Relaxed point defects in Nb5Sn3Ge (P63/mcm)

Each is one defect in a periodic cell, named by the atoms that it adds and removes. Nearby atoms may have rearranged, and its site needn't be the most stable one. Unless it was free, the lattice is the bulk crystal's, which may come from another functional.

One interstitial O atom (Ge2Nb10OSn6), relaxed in r2SCAN with the lattice free:
19
Lattice="0 -0.0001 -5.5314 -8.4439 -0.1812 0 -4.0605 7.3923 -0.0001" pbc="T T T"
Nb -4.253 2.301 -5.511
Ge -4.1 7.346 -5.456
Nb -6.226 0.132 -4.144
Sn -3.049 0.072 -4.144
Nb -9.417 1.931 -4.144
Sn -6.77 2.876 -4.144
Sn -2.693 4.385 -4.144
Nb -5.303 5.283 -4.144
O -8.8 6.126 -4.144
Nb -4.253 2.301 -2.777
Ge -4.1 7.346 -2.832
Nb -8.598 4.624 -2.732
Nb -7.343 1.775 -1.378
Sn -1.727 2.779 -1.378
Sn -5.918 4.338 -1.378
Nb -3.084 5.396 -1.378
Nb -6.315 7.218 -1.378
Sn -9.221 7.26 -1.378
Nb -8.598 4.624 -0.024
